Relaxed structures: amorphous SiO2/HfO2 with an oxide layer of 50% Mg and 50% Ta

Each slab has the added oxide between SiO2 below and HfO2 above. Learned potentials melted, quenched and relaxed it. DFT then relaxed only its middle, for up to 12 steps.

A slab (Hf24Mg4O110Si24Ta4), relaxed in r2SCAN:
166
Lattice="10.5 0 0 0 10.5 0 0 0 29" pbc="T T F"
O 9.89 1.242 5.242
O 2.17 0.05 5.283
O 4.675 0.869 5.308
O 7.197 1.579 5.485
O 4.207 8.718 5.645
O 5.341 3.475 5.763
Si 0.76 0.581 5.936
Si 3.661 10.243 5.913
Si 5.706 1.906 6.028
O 4.379 6.017 6.022
O 2.787 3.875 6.125
Si 8.631 1.666 6.236
Si 4.265 4.461 6.477
Si 4.683 7.5 6.635
O 0.191 9.733 6.642
O 8.65 3.185 6.825
O 0.354 4.46 6.793
O 1.183 1.843 6.861
O 6.298 7.531 6.897
Si 1.56 3.396 7.072
O 8.454 5.859 7.2
Si 9.352 4.511 7.429
O 8.646 0.603 7.478
O 3.704 10.429 7.538
O 5.608 1.663 7.645
Si 7.62 7.162 7.784
O 8.622 8.437 7.781
Si 9.533 9.768 7.785
O 3.813 7.754 7.991
O 4.452 4.374 8.102
Si 4.726 0.668 8.568
O 2.054 3.38 8.618
O 9.582 4.357 9.025
O 2.439 5.808 9.069
Si 3.201 4.384 9.181
O 10.229 9.596 9.231
O 7.571 6.524 9.308
Si 3.08 7.254 9.332
O 5.766 10.21 9.393
O 3.816 1.449 9.635
O 1.861 8.2 9.813
Si 8.912 5.704 9.904
O 10.028 6.913 10.08
Si 0.275 8.373 10.161
O 4.253 7.079 10.411
O 3.659 4.213 10.72
Si 5.87 9.969 11.014
O 1.829 0.527 11.127
Si 3.386 0.917 11.104
O 8.391 5.078 11.308
O 6.222 8.455 11.411
O 6.057 3.605 11.543
O 4.327 10.172 11.509
O 0.132 9.024 11.648
Si 5.149 7.288 11.725
O 6.938 0.391 11.752
Si 4.468 3.531 11.96
O 3.752 2.087 12.123
Si 7.033 4.763 12.153
O 6.051 6.048 12.152
Si 1 10.241 12.286
O 8.532 2.362 12.398
Mg 10.326 2.705 12.876
O 4.074 7.623 12.89
Si 7.554 1.272 12.988
O 0.277 0.823 13.194
O 2.07 9.499 13.247
O 4.383 4.005 13.518
O 0.89 4.149 13.464
O 6.217 1.95 13.696
O 7.434 4.583 13.745
O 1.553 6.62 14.107
O 8.172 0.308 14.213
Ta 2.74 8.031 14.177
Si 0.948 5.168 14.659
Ta 5.009 2.762 14.934
Mg 10.033 0.801 14.978
O 9.486 2.68 14.991
O 4.247 9.593 15.04
O 3.542 1.654 15.196
Ta 8.563 4.204 15.218
O 9.902 5.505 15.213
O 4.053 7.111 15.435
Mg 6.894 10.298 15.547
O 1.989 8.844 15.881
O 1.754 4.833 16.04
Si 4.814 8.398 16.028
O 6.411 8.41 16.043
O 5.05 4.212 16.148
Ta 2.887 0.12 16.246
O 1.177 0.975 16.203
O 6.178 1.561 16.172
Mg 3.603 5.545 16.428
O 7.702 4.053 16.835
O 4.405 8.834 17.542
O 4.106 0.754 17.661
O 4.988 6.375 17.89
O 2.364 6.541 17.901
O 7.171 10.023 17.936
O 10.093 9.991 17.947
O 2.297 3.012 18.012
O 10.275 3.097 17.977
O 10.343 6.536 17.984
O 7.544 6.571 17.98
Hf 6.092 1.296 18.148
Hf 6.294 4.863 18.136
O 2.084 10.075 18.07
Hf 1.143 4.796 18.172
Hf 1.016 1.403 18.327
Hf 1.071 8.236 18.274
Hf 6.393 8.158 18.295
O 5.324 3.104 18.416
O 7.826 1.561 19.234
Hf 8.826 10.119 19.427
Hf 3.648 3.01 19.547
Hf 8.975 6.544 19.469
Hf 3.7 6.552 19.526
Hf 3.628 10.047 19.484
Hf 9.044 3.128 19.561
O 7.805 4.678 19.554
O 2.563 4.798 19.686
O 2.506 8.286 19.74
O 7.854 8.331 19.725
O 2.481 1.284 19.84
O 10.367 4.825 19.941
O 5.102 8.302 19.931
O 10.349 8.268 19.921
O 5.088 1.061 19.972
O 10.258 1.285 19.958
O 5.098 4.956 19.999
O 3.931 3.04 21.623
O 9.182 3.034 21.619
O 3.924 6.549 21.627
O 9.176 6.544 21.62
O 3.922 10.047 21.624
O 9.172 10.044 21.617
O 1.209 3.041 21.811
O 6.459 3.042 21.811
O 1.202 6.543 21.818
O 6.451 6.545 21.821
O 1.2 10.045 21.818
O 6.45 10.043 21.82
Hf 0.088 1.293 22.103
Hf 5.338 1.294 22.106
Hf 0.093 4.789 22.102
Hf 5.342 4.791 22.108
Hf 0.087 8.294 22.104
Hf 5.335 8.295 22.112
Hf 2.675 3.042 23.206
Hf 7.926 3.039 23.202
Hf 2.673 6.544 23.209
Hf 7.926 6.542 23.205
Hf 2.671 10.045 23.208
Hf 7.923 10.042 23.204
O 1.524 1.297 23.633
O 3.966 1.294 23.581
O 6.776 1.295 23.632
O 9.216 1.288 23.577
O 1.529 4.791 23.631
O 3.97 4.793 23.576
O 6.781 4.79 23.632
O 9.221 4.788 23.57
O 1.524 8.294 23.631
O 3.964 8.299 23.584
O 6.777 8.293 23.634
O 9.216 8.294 23.575

A slab (Hf24Mg4O110Si24Ta4), relaxed in r2SCAN:
166
Lattice="10.5 0 0 0 10.5 0 0 0 29" pbc="T T F"
O 2.688 8.373 5.348
O 8.114 7.74 5.445
O 5.634 8.903 5.387
O 8.917 5.226 5.68
O 0.233 7.231 5.669
O 9.83 2.774 5.892
O 2.514 5.866 6.018
Si 4.132 8.754 6.05
O 7.098 3.295 6.096
Si 9.237 6.753 6.108
O 1.936 1.716 6.168
Si 1.753 7.309 6.195
Si 7.04 8.724 6.192
O 4.945 4.82 6.338
O 4.581 2.198 6.357
Si 8.638 3.799 6.393
O 7.721 10.191 6.411
Si 0.407 1.832 6.719
O 3.812 10.216 6.657
O 10.269 0.332 6.764
Si 5.612 3.394 6.761
Si 3.354 1.25 6.869
Si 3.883 5.871 6.913
O 4.424 7.41 6.938
Si 8.854 0.055 7.523
O 9.16 6.843 7.731
O 6.888 8.104 7.713
O 1.863 7.658 7.815
O 8.757 3.938 8.02
O 0.353 2.418 8.258
O 3.043 1.366 8.437
O 8.46 1.379 8.373
O 5.71 3.415 8.366
O 3.432 5.638 8.468
Si 8.254 7.881 8.585
O 9.001 9.326 8.568
Si 9.342 2.672 8.851
Si 2.546 6.866 9.093
O 1.285 6.077 9.793
Si 3.127 1.692 10.031
Si 5.377 3.55 9.951
O 7.995 7.231 9.997
O 3.802 3.178 10.179
O 3.232 7.776 10.224
O 9.399 2.973 10.4
O 5.798 4.944 10.671
O 4.258 0.642 10.819
O 6.203 2.419 10.771
O 1.866 1.4 10.96
Si 0.863 5.782 11.31
O 6.906 0.037 11.389
Si 5.693 1.093 11.534
Si 8.56 7.27 11.505
O 10.02 6.6 11.656
Si 3.326 7.402 11.823
O 0.721 4.31 11.919
O 8.754 8.805 11.879
O 9.448 0.814 12.114
Si 5.977 5.739 12.086
O 4.813 6.873 12.082
Mg 2.663 0.107 12.226
Ta 10.028 2.655 12.187
O 2.209 6.241 12.182
O 7.421 6.445 12.299
Si 8.229 10.256 12.308
O 2.797 8.655 12.682
O 5.327 1.271 13.106
O 8.684 3.363 13.071
O 5.846 4.769 13.406
O 0.942 2.594 13.662
Mg 1.781 4.613 13.809
O 1.6 0.025 13.874
O 7.754 10.253 13.856
O 9.84 8.32 14.318
Hf 1.416 8.489 14.444
Mg 7.517 3.83 14.597
O 3.484 4.419 14.618
O 4.984 9.36 14.625
Si 1.013 1.322 14.711
O 0.941 6.383 14.713
Si 4.89 5.101 14.783
O 4.754 6.72 14.769
Ta 5.928 0.548 14.859
O 10.02 0.984 15.158
O 8.628 5.375 15.173
O 7.293 1.999 15.392
Ta 9.73 6.703 15.649
Si 4.526 8.11 15.552
Hf 9.006 9.849 15.565
O 2.916 8.318 15.784
O 1.964 1.679 15.928
O 5.978 4.656 15.942
O 0.601 9.104 16.233
O 6.983 9.999 16.193
O 5.094 1.266 16.293
O 8.628 8.056 16.558
O 5.267 7.969 16.978
Hf 7.042 1.55 17.404
O 10.406 6.07 17.354
O 8.763 0.09 17.617
O 8.417 3.348 17.673
O 3.286 10.281 17.703
O 2.978 3.58 17.816
Hf 6.792 4.767 17.847
Hf 1.851 8.818 17.806
Hf 2.241 1.677 17.869
O 2.574 6.819 17.938
Hf 6.951 8.674 17.911
O 7.579 6.63 18.161
Hf 1.659 4.992 18.304
O 6.023 2.923 18.424
O 0.584 2.951 18.425
O 6.237 0.096 18.612
O 0.965 0.218 18.6
O 5.272 5.327 18.923
O 0.188 8.311 18.973
Hf 9.366 6.75 19.178
Ta 9.453 3.384 19.299
Hf 4.144 6.887 19.301
Hf 9.704 10.181 19.299
Mg 4.337 3.497 19.357
O 5.517 8.367 19.444
Hf 4.422 10.212 19.354
O 0.11 5.086 19.641
O 3.391 1.554 19.673
O 8.163 4.867 19.745
O 8.29 8.623 19.682
O 8.729 1.628 19.758
O 2.969 8.674 19.753
O 2.897 5.17 19.861
O 4.211 3.338 21.417
O 9.462 3.33 21.42
O 4.217 6.83 21.417
O 9.466 6.832 21.417
O 4.216 10.328 21.42
O 9.465 10.329 21.419
O 1.686 3.331 21.615
O 6.936 3.331 21.614
O 1.692 6.833 21.609
O 6.941 6.832 21.616
O 1.689 10.332 21.615
O 6.94 10.33 21.611
Hf 2.802 1.582 21.904
Hf 8.054 1.581 21.903
Hf 2.805 5.082 21.901
Hf 8.053 5.081 21.903
Hf 2.809 8.582 21.903
Hf 8.058 8.581 21.904
Hf 0.216 3.33 23.003
Hf 5.466 3.331 23.001
Hf 0.223 6.831 22.999
Hf 5.47 6.831 23.003
Hf 0.22 10.329 23.003
Hf 5.473 10.329 23.001
O 1.366 1.58 23.43
O 4.176 1.587 23.372
O 6.616 1.579 23.426
O 9.425 1.582 23.376
O 1.367 5.082 23.424
O 4.173 5.084 23.378
O 6.615 5.08 23.427
O 9.426 5.084 23.374
O 1.373 8.58 23.426
O 4.181 8.58 23.377
O 6.622 8.582 23.429
O 9.432 8.582 23.377

A slab (Hf24Mg4O110Si24Ta4), relaxed in r2SCAN:
166
Lattice="10.5 0 0 0 10.5 0 0 0 29" pbc="T T F"
O 8.064 9.692 5.251
O 6.904 7.275 5.493
O 8.141 2.042 5.693
O 1.685 6.778 5.762
O 9.667 7.594 5.767
O 1.143 9.414 5.756
O 4.306 6.373 5.889
Si 8.178 8.204 5.957
O 1.596 1.596 6.07
O 2.412 4.269 6.13
Si 8.206 0.493 6.246
Si 0.683 7.931 6.29
O 10.346 3.455 6.445
Si 2.838 5.842 6.416
Si 5.647 7.048 6.545
Si 0.858 0.258 6.638
Si 1.409 3.101 6.703
O 9.749 0.4 6.76
Si 8.802 3.103 6.769
O 8.108 4.556 6.944
O 6.993 0.261 7.341
O 5.395 8.51 7.274
O 7.948 8.412 7.577
O 6.148 6.028 7.693
O 0.767 7.976 7.92
O 2.857 6.079 8.01
Si 6.639 9.309 8.009
O 8.52 2.298 8.166
O 1.36 10.481 8.161
O 1.627 2.932 8.29
Si 7.375 5.182 8.261
O 4.113 1.86 8.754
Si 0.899 9.18 9.011
O 6.852 3.969 9.195
Si 2.808 2.668 9.304
O 8.348 6.024 9.274
Si 7.704 2.628 9.509
Si 3.246 5.67 9.51
O 6.794 9.161 9.638
O 3.436 4.089 9.714
O 6.589 1.516 9.87
O 4.64 6.405 9.859
O 10.018 9.48 9.851
Si 5 1.265 9.969
O 4.649 10.186 10.053
O 2.016 8.884 10.16
O 2.083 1.814 10.475
O 8.783 2.75 10.681
O 2.167 6.064 10.669
Si 8.285 6.215 10.901
Si 5.821 9.442 10.93
Si 5.292 6.515 11.335
O 8.73 7.706 11.327
O 4.478 1.834 11.396
O 6.766 5.932 11.395
Si 9.525 9.128 11.372
O 9.155 5.126 11.704
O 5.347 8.093 11.681
Si 2.941 1.501 11.813
Si 1.947 9.039 11.777
Si 9.09 3.539 12.093
Si 2.675 6.208 12.217
O 0.402 8.873 12.235
O 6.183 10.351 12.199
O 4.249 5.797 12.347
O 2.631 10.454 12.25
O 8.828 10.172 12.372
O 0.133 3.217 12.54
O 2.616 7.79 12.559
O 2.654 2.68 12.839
Mg 7.524 1.119 12.947
O 8.079 2.962 13.152
O 1.816 5.238 13.176
Si 1.47 3.651 13.304
Mg 5.423 9.76 13.957
Mg 9.487 9.573 14.281
O 5.965 1.131 14.756
O 3.873 8.913 14.816
O 0.792 10.181 14.777
O 1.404 3.28 14.874
O 7.179 9.325 14.895
O 3.019 0.988 14.997
O 8.926 0.889 15.06
O 7.404 5.886 15.065
Mg 0.32 1.55 15.404
Ta 2.416 9.722 15.588
O 4.782 3.581 15.803
O 9.974 4.672 15.788
O 9.481 8.268 15.899
Hf 7.525 7.622 15.954
Ta 7.341 0.634 16.062
Hf 4.33 1.671 16.229
Hf 8.141 4.567 16.33
Hf 1.243 4.309 16.583
O 7.427 2.41 16.882
O 5.481 0.152 16.994
O 3.082 5.601 17.098
O 1.692 8.578 17.055
O 0.368 2.549 17.178
O 2.729 0.223 17.265
O 2.884 2.972 17.449
Ta 4.597 4.454 17.443
O 8.563 6.349 17.374
O 6.301 5.229 17.47
O 6.285 7.853 17.477
O 7.89 10.059 17.585
Hf 10.316 7.784 17.677
O 0.765 6.002 17.776
O 5.178 2.681 18.335
O 8.822 3.883 18.475
O 0.088 9.779 18.564
Hf 5.39 9.58 18.699
O 3.665 8.489 18.854
Ta 2.156 9.742 18.864
Hf 7.286 6.501 18.983
Hf 7.212 2.695 19.052
Hf 10.399 2.764 19.054
Hf 2.349 6.113 19.077
O 8.92 7.894 19.23
O 3.822 4.631 19.333
O 3.85 0.481 19.381
O 9.005 1.44 19.448
Hf 3.308 2.443 19.379
Hf 8.695 9.938 19.392
O 6.557 0.709 19.645
O 1.432 1.249 19.595
O 1.217 4.307 19.627
O 1.337 7.879 19.613
O 6.657 4.54 19.768
O 6.359 8.127 19.789
O 2.485 2.736 21.296
O 7.74 2.733 21.304
O 2.489 6.232 21.296
O 7.74 6.226 21.301
O 2.485 9.729 21.295
O 7.734 9.736 21.303
O 5.21 2.732 21.489
O 10.461 2.736 21.5
O 5.213 6.232 21.497
O 10.461 6.236 21.493
O 5.209 9.735 21.498
O 10.455 9.732 21.488
Hf 1.07 0.982 21.776
Hf 6.325 0.984 21.787
Hf 1.076 4.486 21.781
Hf 6.327 4.481 21.784
Hf 1.074 7.986 21.778
Hf 6.323 7.983 21.784
Hf 3.737 2.732 22.88
Hf 8.989 2.733 22.891
Hf 3.737 6.231 22.884
Hf 8.99 6.232 22.886
Hf 3.734 9.732 22.883
Hf 8.988 9.732 22.884
O 2.438 0.982 23.248
O 4.879 0.987 23.308
O 7.691 0.987 23.263
O 10.133 0.978 23.304
O 2.439 4.487 23.259
O 4.881 4.478 23.303
O 7.691 4.482 23.262
O 10.135 4.487 23.309
O 2.442 7.984 23.253
O 4.883 7.982 23.308
O 7.694 7.982 23.254
O 10.136 7.985 23.306

A slab (Hf24Mg4O110Si24Ta4), relaxed in r2SCAN:
166
Lattice="10.5 0 0 0 10.5 0 0 0 29" pbc="T T F"
O 3.106 8.949 5.208
O 0.48 10.253 5.237
O 5.95 8.423 5.359
O 4.925 0.256 5.688
O 8.492 9.428 5.795
O 8.967 1.576 5.937
Si 4.584 9.181 5.886
Si 1.683 9.349 5.931
O 7.892 6.78 6.034
Si 9.61 0.079 6.115
Si 7.364 8.308 6.203
O 0.907 7.991 6.324
O 6.48 2.259 6.451
O 8.209 4.13 6.627
O 10.202 5.732 6.746
Si 5.309 1.259 6.892
Si 8.014 2.541 6.859
Si 8.597 5.654 6.978
O 2.145 10.183 7.243
O 3.987 2.076 7.261
Si 0.682 6.831 7.402
O 4.511 8.769 7.48
O 10.131 0.107 7.673
O 2.105 6.207 7.774
O 7.072 8.589 7.786
Si 1.116 0.447 8.236
O 5.833 0.377 8.155
O 1.533 2.036 8.221
O 8.243 2.182 8.431
Si 5.747 9.278 8.425
Si 3.064 2.583 8.459
O 3.358 4.165 8.527
O 8.265 6.064 8.527
O 0.012 7.313 8.807
Si 2.675 5.5 9.094
Si 9.133 7.063 9.563
O 0.831 10.179 9.639
O 3.614 1.875 9.845
Si 8.751 2.183 9.952
O 10.111 3.037 10.013
O 1.42 4.915 9.997
O 3.615 6.449 9.971
O 8.867 8.639 10.037
O 5.486 8.889 9.957
O 9.006 0.668 10.453
Si 9.929 9.855 10.485
O 7.662 2.863 10.875
Si 0.703 3.792 10.914
O 9.238 6.285 10.958
Mg 4.92 5.656 11.076
Mg 3.83 8.935 11.132
Si 3.014 1.691 11.34
O 2.583 0.074 11.392
O 1.77 2.706 11.452
O 5.404 3.952 11.539
Mg 6.57 8.657 11.605
O 0.126 9.572 11.928
Si 6.711 3.269 12.103
O 0.014 4.458 12.221
O 1.142 6.758 12.217
Si 10.167 6.049 12.281
O 5.617 7.015 12.275
O 5.053 9.804 12.429
Si 1.488 10.138 12.615
O 3.856 1.853 12.701
O 7.918 9.251 12.708
O 6.444 1.905 12.984
O 7.563 4.226 13.121
O 2.355 8.8 13.115
O 3.415 6.38 13.412
Si 2.027 7.229 13.484
O 1.332 0.86 13.581
O 9.518 6.683 13.575
Ta 5.265 0.624 13.676
Si 5.004 6.645 13.75
Si 7.925 9.521 14.24
Mg 2.612 2.147 14.306
O 5.663 5.325 14.45
Si 7.112 4.583 14.641
O 9.199 10.429 14.678
O 5.066 7.842 14.804
O 6.569 10.252 14.807
O 2.855 3.992 15.006
O 1.388 7.029 14.975
O 3.944 0.711 15.073
O 7.998 8.189 15.222
O 8.143 5.584 15.41
O 0.18 4.894 15.515
Hf 9.692 6.936 15.543
O 7.388 3.329 15.645
O 1.394 10.09 15.864
O 10.224 2.199 16.066
Ta 1.968 5.093 16.129
Ta 10.227 0.33 16.16
Hf 6.285 7.912 16.398
Hf 9.147 3.902 16.513
Hf 3.192 10.083 16.711
O 9.847 8.875 16.939
O 4.975 9.164 17.236
O 5.985 6.288 17.34
O 9.503 5.98 17.389
O 1.799 3.88 17.505
O 2.61 6.396 17.528
O 2.716 1.124 17.69
O 9.322 0.599 17.942
O 7.439 8.514 18.082
O 5.906 0.809 18.42
O 9.306 3.632 18.49
O 2.388 9.096 18.475
O 5.608 3.878 18.593
Ta 9.184 9.176 18.761
Hf 5.696 5.709 19.185
Hf 5.812 9.52 19.153
Hf 9.432 5.668 19.335
Hf 2.758 7.266 19.28
Hf 2.272 3.759 19.419
O 4.664 7.631 19.407
O 9.991 7.651 19.389
Hf 2.262 0.573 19.53
Hf 9.391 1.843 19.603
O 0.909 2.294 19.706
Hf 5.707 2.269 19.661
O 3.607 2.359 19.825
O 3.725 5.24 19.924
O 0.257 10.284 19.898
O 0.749 5.101 19.999
O 7.544 5.44 19.96
O 7.744 9.977 19.991
O 7.623 2.443 20.125
O 4.081 10.231 20.073
O 2.29 1.117 21.628
O 5.791 1.116 21.632
O 9.291 1.117 21.632
O 2.292 6.368 21.638
O 5.792 6.364 21.635
O 9.295 6.368 21.634
O 2.295 3.841 21.827
O 5.794 3.837 21.829
O 9.295 3.841 21.832
O 2.295 9.089 21.83
O 5.795 9.088 21.826
O 9.293 9.089 21.828
Hf 0.544 4.956 22.119
Hf 4.045 4.955 22.117
Hf 7.544 4.953 22.117
Hf 0.543 10.204 22.113
Hf 4.045 10.202 22.112
Hf 7.545 10.204 22.115
Hf 2.294 2.366 23.214
Hf 5.793 2.365 23.218
Hf 9.294 2.366 23.218
Hf 2.293 7.618 23.222
Hf 5.793 7.617 23.219
Hf 9.293 7.617 23.219
O 0.543 1.071 23.585
O 4.043 1.07 23.583
O 7.544 1.07 23.589
O 0.546 3.511 23.642
O 4.044 3.512 23.642
O 7.543 3.511 23.644
O 0.543 6.322 23.593
O 4.045 6.321 23.591
O 7.544 6.321 23.588
O 0.543 8.765 23.642
O 4.045 8.763 23.643
O 7.542 8.762 23.643

A slab (Hf24Mg4O110Si24Ta4), relaxed in r2SCAN:
166
Lattice="10.5 0 0 0 10.5 0 0 0 29" pbc="T T F"
O 5.563 3.87 5.282
O 8.309 4.967 5.296
O 2.836 3.386 5.516
O 0.028 6.51 5.555
O 0.514 9.245 5.671
O 0.252 3.848 5.779
O 1.137 1.319 5.974
Si 7.028 4.199 5.984
Si 9.777 5.136 6.018
O 6.629 0.207 6.176
O 9.182 0.542 6.195
O 7.637 2.713 6.192
Si 4.324 3.213 6.158
O 4.456 1.588 6.287
Si 1.472 2.885 6.252
O 4.326 9.26 6.335
Si 0.607 7.782 6.386
Si 0.201 0.11 6.507
Si 5.103 0.162 6.728
Si 7.81 1.194 6.692
O 2.194 7.564 6.704
O 6.644 5.121 7.279
Si 3.623 8.075 7.274
O 4.559 6.758 7.488
O 4.365 4.037 7.58
O 9.522 5.233 7.605
O 10.154 7.907 7.709
O 1.792 2.909 7.844
Si 5.218 5.362 8.047
O 0.399 10.289 8.128
O 5.194 0.178 8.336
O 7.838 1.337 8.293
O 3.38 8.829 8.7
Si 10.381 8.952 8.941
Si 9.547 4.965 9.173
O 10.19 1.993 9.319
Si 1.044 2.911 9.286
Si 8.607 2.229 9.386
O 8.388 3.83 9.397
O 8.955 9.364 9.525
Si 4.441 9.827 9.517
O 0.517 4.415 9.56
O 5.463 5.356 9.629
O 0.543 8.159 10.247
Mg 7.363 10.013 10.184
O 3.554 0.457 10.278
O 9.24 6.129 10.257
O 4.446 3.089 10.437
O 5.624 9.253 10.394
O 1.952 2.431 10.508
O 7.792 1.708 10.703
Si 3.43 1.907 10.938
Si 5.155 4.445 10.926
Si 10.226 7.101 11.208
O 6.555 3.957 11.664
O 0.866 6.183 11.907
Si 7.514 2.649 12.037
O 4.446 5.428 11.988
Mg 7.992 5.382 12.394
O 9.132 7.43 12.38
O 9.189 0.121 12.539
O 3.618 1.832 12.523
O 6.527 6.96 12.518
O 8.759 3.467 12.614
Si 4.957 6.713 12.883
O 3.866 7.911 12.906
Mg 0.524 0.199 13.071
O 6.933 1.549 13.057
Si 1.149 5.727 13.45
Si 8.017 0.41 13.567
O 2.196 4.516 13.552
O 1.877 9.543 13.569
O 0.882 1.965 13.734
Hf 2.655 2.673 14.005
Hf 7.866 7.748 14.002
Si 2.7 8.286 14.022
O 7.225 9.598 14.002
O 10.238 5.166 14.077
Mg 9.915 3.098 14.216
O 1.749 6.981 14.261
O 7.603 5.6 14.498
O 5.017 6.348 14.457
O 8.75 1.088 14.896
O 9.432 7.37 15.193
O 4.683 4.033 15.596
O 3.347 8.49 15.568
O 3.002 2.097 15.816
Ta 9.16 5.569 15.805
Ta 5.756 5.489 15.948
O 6.969 7.766 16.035
O 10.028 3.829 16.167
Si 8.136 1.212 16.407
O 7.252 2.534 16.435
O 7.477 5.112 16.867
O 7.203 0.02 17.014
O 4.806 6.736 17.135
Hf 3.593 3.161 17.316
O 9.434 1.311 17.406
Ta 3.441 8.165 17.41
O 9.657 6.349 17.539
O 1.879 7.004 17.519
O 1.955 4.389 17.726
Ta 7.051 8.602 17.66
O 5.271 4.521 17.895
O 8.941 9.038 17.947
O 1.959 9.462 17.898
O 5.154 9.238 17.956
Hf 0.258 3.105 18.098
Hf 6.89 3.276 18.235
Hf 0.25 8.167 18.161
O 2.128 1.985 18.258
O 5.002 2.014 18.274
O 8.871 3.779 18.554
O 7.078 7.071 18.879
Hf 5.495 0.388 19.297
Hf 8.914 0.421 19.262
Hf 8.902 5.624 19.314
Hf 1.978 5.745 19.277
Hf 5.252 5.962 19.338
O 3.619 7.218 19.312
Hf 1.782 0.431 19.358
O 7.281 1.675 19.407
O 0.028 1.664 19.585
O 0.305 4.493 19.748
O 0.216 6.99 19.681
O 0.136 9.653 19.737
O 7.147 9.685 19.735
O 3.652 4.646 19.843
O 7.009 4.709 19.845
O 3.649 10.249 19.849
O 1.893 0.473 21.443
O 5.398 0.471 21.442
O 8.896 0.475 21.443
O 1.902 5.723 21.456
O 5.401 5.722 21.456
O 8.903 5.728 21.462
O 1.897 3.197 21.648
O 5.4 3.196 21.645
O 1.901 8.444 21.64
O 5.4 8.441 21.641
O 8.9 8.446 21.649
O 8.899 3.2 21.651
Hf 0.15 4.314 21.944
Hf 3.649 4.311 21.936
Hf 7.149 4.314 21.942
Hf 0.151 9.562 21.925
Hf 3.65 9.56 21.923
Hf 7.149 9.559 21.927
Hf 1.896 1.721 23.031
Hf 5.398 1.721 23.03
Hf 8.896 1.722 23.032
Hf 1.903 6.977 23.038
Hf 5.4 6.975 23.039
Hf 8.902 6.979 23.045
O 0.145 0.427 23.4
O 3.648 0.428 23.394
O 7.146 0.427 23.399
O 0.158 5.681 23.42
O 3.653 5.68 23.411
O 7.15 5.68 23.417
O 0.147 2.868 23.465
O 3.647 2.869 23.46
O 7.146 2.869 23.464
O 0.154 8.124 23.458
O 3.651 8.125 23.459
O 7.149 8.123 23.46
